Hexagonal NaBaAs from first principles

This crystal was derived from KBaAs (P63/mmc; itself a constructed crystal) by replacing K by Na.

VASP relaxed the cell in HSE06, with PBE PAW potentials (Na_pv, As, Ba_sv_GW), a 520 eV cutoff, Gaussian smearing of 0.02 eV, 25% exact exchange screened at 0.2 1/Å, and energies, forces and stresses corrected to twice the k-points along each axis by r2SCAN's change. That geometry also served for G0W0@HSE06 (VASP) and the hybrid sX-LDA (VASP). A copy was also relaxed with the machine-learned potential PET-OMat-S.

Computing times, on virtual CPUs of a shared Intel Xeon server
Method | k-points | One run
HSE06 (VASP) | 4×4×3 | 4.3 min on 4 CPUs
r2SCAN (VASP) | 5×5×4 | 3.5 min on 1 CPU
sX-LDA (VASP) | 3×3×2 | 6 min on 1 CPU
G0W0@HSE06 (VASP) | 3×3×2 | 7.8 min on 16 CPUs
PET-OMat-S | n/a | under 1 s on 1 CPU
One run is the wall time to compute the 6-atom cell from scratch, at fixed geometry with those k-points, plus any analysis of its bands, orbitals and charges, which differs between methods. Semilocal runs correct the energies, forces and stresses of HSE06 (VASP) for a coarse k-mesh, and a single run's time leaves them out.

A machine-learned potential finds that this structure, once disturbed, distorts and gains at least 35 meV per atom. The G0W0@HSE06 gap is rough, as its basis and k-mesh aren't fully converged. sX-LDA is the LDA with full exact exchange under Thomas-Fermi (exponential) screening. This is VASP's form of it, with one range for all crystals, so its errors needn't be those of other published forms. sX-LDA typically makes a semiconductor's gap 0.5 eV too narrow.

The crystal is hexagonal (P63/mmc). Its primitive cell in extended XYZ format, in Å:
6
Lattice="5.5662 0 0 -2.7831 4.8204 0 0 0 6.8989" pbc="T T T"
Na 0 0 0
Na 0 0 3.449
As 0 3.214 5.174
As 2.783 1.607 1.725
Ba 0 3.214 1.725
Ba 2.783 1.607 5.174

At 0 K, PBEsol in the program VASP finds no imaginary vibration at the zone centre, though PET-OMat-S finds it unstable against strain.

Property | Method and value
Band gap (eV) | HSE06 gives 0.24, G0W0@HSE06 gives 0.41, sX-LDA gives 0.06
Formation energy (eV/atom) | HSE06 gives −0.882, PET-OMat-S gives −0.755
Volume per atom (Å³) | HSE06 gives 30.85, PET-OMat-S gives 31.54
Highest TO phonon at Γ (cm⁻¹) | PET-OMat-S gives 168

The HSE06 gap is so narrow that the bands may be crossed or inverted. evGW@r2SCAN in the program VASP has no result, as it needs a gap in the underlying bands, and they have none.